Relaxed structures from a DFT study of perovskite SrTiO3 with 3 Ba for Sr in 4 formula units; lowest arrangement found, (001) film at -1% biaxial strain

They can include metastable forms, forms that only their symmetry keeps from distorting, and reference structures, such as a clean host or a free molecule. Many lattices were held, and may come from another functional. Learned potentials proposed many of the starting structures, and made any amorphous part.

A crystal, started in the perovskite structure (Ba3SrTi4O12), loosely relaxed in PBEsol while clamped as a (001) film:
{"group": "Pm", "cell": {"a": 5.552, "b": 5.552, "c": 7.977, "beta": 90.0}, "sites": [["Ba", "1a", 0.5031, 0, 0.5051], ["Ba", "1a", 0.5032, 0, 0.0052], ["Ba", "1b", 0.0029, 0.5, 0.5052], ["O", "1a", 0.0083, 0, 0.5099], ["O", "1a", 0.0092, 0, 0.0077], ["O", "1b", 0.5087, 0.5, 0.5009], ["O", "1b", 0.5112, 0.5, 0.003], ["O", "2c", 0.2592, 0.2522, 0.2519], ["O", "2c", 0.2598, 0.2525, 0.7588], ["O", "2c", 0.7631, 0.2511, 0.2513], ["O", "2c", 0.7632, 0.2513, 0.7593], ["Sr", "1b", 0.9989, 0.5, 0.0052], ["Ti", "1a", 0.9969, 0, 0.7488], ["Ti", "1a", 0.9975, 0, 0.2437], ["Ti", "1b", 0.4964, 0.5, 0.7664], ["Ti", "1b", 0.4968, 0.5, 0.2614]]}

A crystal, started in the perovskite structure (Ba3SrTi4O12), relaxed in PBEsol while clamped as a (001) film:
{"group": "Pm", "cell": {"a": 5.552, "b": 5.552, "c": 8.045, "beta": 90.11}, "sites": [["Ba", "1a", 0.4961, 0, 0.5084], ["Ba", "1a", 0.4962, 0, 0.0076], ["Ba", "1b", 0.996, 0.5, 0.5085], ["O", "1a", 0.9989, 0, 0.4934], ["O", "1a", 0.9994, 0, 0.9965], ["O", "1b", 0.4991, 0.5, 0.4934], ["O", "1b", 0.5005, 0.5, 0.9965], ["O", "2c", 0.2486, 0.2525, 0.2449], ["O", "2c", 0.2499, 0.2513, 0.7521], ["O", "2c", 0.7522, 0.2509, 0.7524], ["O", "2c", 0.7532, 0.252, 0.2446], ["Sr", "1b", 0.9939, 0.5, 0.0131], ["Ti", "1a", 0.9924, 0, 0.2625], ["Ti", "1a", 0.9928, 0, 0.7681], ["Ti", "1b", 0.492, 0.5, 0.2625], ["Ti", "1b", 0.4925, 0.5, 0.7681]]}

A crystal, started in the perovskite structure (Ba3SrTi4O12), relaxed in r2SCAN+rVV10 while clamped as a (001) film:
{"group": "Pm", "cell": {"a": 5.57, "b": 5.57, "c": 8.07, "beta": 90.12}, "sites": [["Ba", "1a", 0.496, 0, 0.508], ["Ba", "1a", 0.4961, 0, 0.0075], ["Ba", "1b", 0.9958, 0.5, 0.508], ["O", "1a", 0.9989, 0, 0.4927], ["O", "1a", 0.9996, 0, 0.9961], ["O", "1b", 0.4992, 0.5, 0.4927], ["O", "1b", 0.5007, 0.5, 0.9961], ["O", "2c", 0.2491, 0.253, 0.2449], ["O", "2c", 0.2502, 0.2519, 0.7529], ["O", "2c", 0.7529, 0.2508, 0.7532], ["O", "2c", 0.7539, 0.2517, 0.2446], ["Sr", "1b", 0.9938, 0.5, 0.012], ["Ti", "1a", 0.9913, 0, 0.2625], ["Ti", "1a", 0.9919, 0, 0.7686], ["Ti", "1b", 0.4908, 0.5, 0.2624], ["Ti", "1b", 0.4916, 0.5, 0.7686]]}

A crystal, started in the perovskite structure (Ba3SrTi4O12), relaxed in LDA while clamped as a (001) film:
{"group": "P4mm", "cell": {"a": 5.495, "c": 7.945}, "sites": [["Ba", "1a", 0, 0, 0.0067], ["Ba", "1a", 0, 0, 0.5074], ["Ba", "1b", 0.5, 0.5, 0.5074], ["O", "2c", 0, 0.5, 0.4958], ["O", "2c", 0, 0.5, 0.9983], ["O", "4d", 0.2513, 0.2513, 0.753], ["O", "4d", 0.2523, 0.2523, 0.2453], ["Sr", "1b", 0.5, 0.5, 0.011], ["Ti", "2c", 0, 0.5, 0.2606], ["Ti", "2c", 0, 0.5, 0.7659]]}
